Relaxed crystal structures

K2OsF6 (P-3m1), relaxed in r2SCAN:
{"group": "P-3m1", "cell": {"a": 5.873, "c": 4.439}, "sites": [["K", "2d", "1/3", "2/3", 0.2891], ["Os", "1a", 0, 0, 0], ["F", "6i", 0.1652, 0.8348, 0.7767]]}

KSbF6 (Ia-3), relaxed in r2SCAN:
{"group": "Ia-3", "cell": {"a": 10.153}, "sites": [["K", "8b", 0.25, 0.25, 0.25], ["Sb", "8a", 0, 0, 0], ["F", "48e", 0.1079, 0.1404, -0.0589]]}

KBF4 (Ia-3d), relaxed in r2SCAN:
{"group": "Ia-3d", "cell": {"a": 13.037}, "sites": [["K", "24c", 0.125, 0, 0.25], ["B", "24d", 0.375, 0, 0.25], ["F", "96h", 0.3117, 0.0678, 0.1952]]}

K3SiF7 (P4/mbm), relaxed in r2SCAN:
{"group": "P4/mbm", "cell": {"a": 7.623, "c": 5.522}, "sites": [["K", "2a", 0, 0, 0], ["K", "4h", 0.1919, 0.6919, 0.5], ["Si", "2d", 0, 0.5, 0], ["F", "2b", 0, 0, 0.5], ["F", "4g", 0.1567, 0.6567, 0], ["F", "8k", 0.3899, 0.8899, 0.2191]]}

KBF4 (P213), relaxed in r2SCAN:
{"group": "P2_13", "cell": {"a": 6.909}, "sites": [["K", "4a", 0.1186, 0.1186, 0.1186], ["B", "4a", 0.8344, 0.8344, 0.8344], ["F", "4a", 0.7155, 0.7155, 0.7155], ["F", "12b", 0.0085, 0.8691, 0.738]]}

K2BeF4 (Pnma), relaxed in PBEsol:
{"group": "Pnma", "cell": {"a": 7.268, "b": 5.647, "c": 9.866}, "sites": [["K", "4c", 0.6576, 0.25, 0.4112], ["K", "4c", 0.9887, 0.25, 0.6919], ["Be", "4c", 0.232, 0.25, 0.4201], ["F", "4c", 0.0195, 0.25, 0.4178], ["F", "4c", 0.31, 0.25, 0.5681], ["F", "8d", 0.3075, 0.0255, 0.3477]]}

K3InF6 (Pn-3), relaxed in r2SCAN:
{"group": "Pn-3", "origin": 2, "cell": {"a": 8.966}, "sites": [["K", "2a", 0.25, 0.25, 0.25], ["K", "4b", 0, 0, 0], ["K", "6d", 0.25, 0.75, 0.75], ["In", "4c", 0.5, 0.5, 0.5], ["F", "24h", 0.0389, 0.5499, 0.7769]]}

K3BeF5 (I4/mcm), relaxed in PBEsol:
{"group": "I4/mcm", "cell": {"a": 7.098, "c": 10.739}, "sites": [["K", "4a", 0, 0, 0.25], ["K", "8h", 0.6797, 0.1797, 0], ["Be", "4b", 0, 0.5, 0.25], ["F", "4c", 0, 0, 0], ["F", "16l", 0.1248, 0.6248, 0.164]]}

KZnF3 (P63/mmc), relaxed in PBEsol:
{"group": "P6_3/mmc", "cell": {"a": 5.783, "c": 14.313}, "sites": [["K", "2b", 0, 0, 0.25], ["K", "4f", "1/3", "2/3", 0.0988], ["Zn", "2a", 0, 0, 0], ["Zn", "4f", "1/3", "2/3", 0.8451], ["F", "6h", 0.5114, 0.0228, 0.25], ["F", "12k", 0.8353, 0.6706, 0.0815]]}

KZnF3 (Pm-3m), relaxed in PBEsol:
{"group": "Pm-3m", "cell": {"a": 4.052}, "sites": [["K", "1b", 0.5, 0.5, 0.5], ["Zn", "1a", 0, 0, 0], ["F", "3d", 0.5, 0, 0]]}

KZnF3 (P63/mmc), relaxed in r2SCAN:
{"group": "P6_3/mmc", "cell": {"a": 5.772, "c": 14.281}, "sites": [["K", "2b", 0, 0, 0.25], ["K", "4f", "1/3", "2/3", 0.0983], ["Zn", "2a", 0, 0, 0], ["Zn", "4f", "1/3", "2/3", 0.8453], ["F", "6h", 0.5115, 0.023, 0.25], ["F", "12k", 0.8351, 0.6702, 0.0813]]}

KLaF4 (P-6), relaxed in PBEsol:
{"group": "P-6", "cell": {"a": 6.486, "c": 7.524}, "sites": [["La", "2g", 0, 0, 0.252], ["La", "1e", "2/3", "1/3", 0], ["K", "1f", "2/3", "1/3", 0.5], ["K", "1c", "1/3", "2/3", 0], ["K", "1d", "1/3", "2/3", 0.5], ["F", "6l", 0.4015, 0.3592, 0.2237], ["F", "3j", 0.2473, 0.0017, 0], ["F", "3k", 0.2286, -0.0144, 0.5]]}

KLaF4 (P-6), relaxed in r2SCAN:
{"group": "P-6", "cell": {"a": 6.515, "c": 7.57}, "sites": [["La", "2g", 0, 0, 0.2523], ["La", "1e", "2/3", "1/3", 0], ["K", "1f", "2/3", "1/3", 0.5], ["K", "1c", "1/3", "2/3", 0], ["K", "1d", "1/3", "2/3", 0.5], ["F", "6l", 0.4022, 0.362, 0.2243], ["F", "3j", 0.2474, 0.0026, 0], ["F", "3k", 0.2299, -0.0128, 0.5]]}

KLaF4 (Pnma), relaxed in r2SCAN:
{"group": "Pnma", "cell": {"a": 6.316, "b": 3.841, "c": 15.615}, "sites": [["K", "4c", 0.2224, 0.25, 0.2022], ["La", "4c", 0.2515, 0.25, 0.9373], ["F", "4c", 0.0053, 0.25, 0.06], ["F", "4c", 0.0872, 0.25, 0.8029], ["F", "4c", 0.1022, 0.25, 0.3631], ["F", "4c", 0.1379, 0.25, 0.5372]]}

KLaF4 (I41/amd), relaxed in r2SCAN:
{"group": "I4_1/amd", "origin": 2, "cell": {"a": 5.963, "c": 11.476}, "sites": [["K", "4a", 0, 0.75, 0.125], ["La", "4b", 0, 0.25, 0.375], ["F", "16f", 0.2817, 0, 0]]}
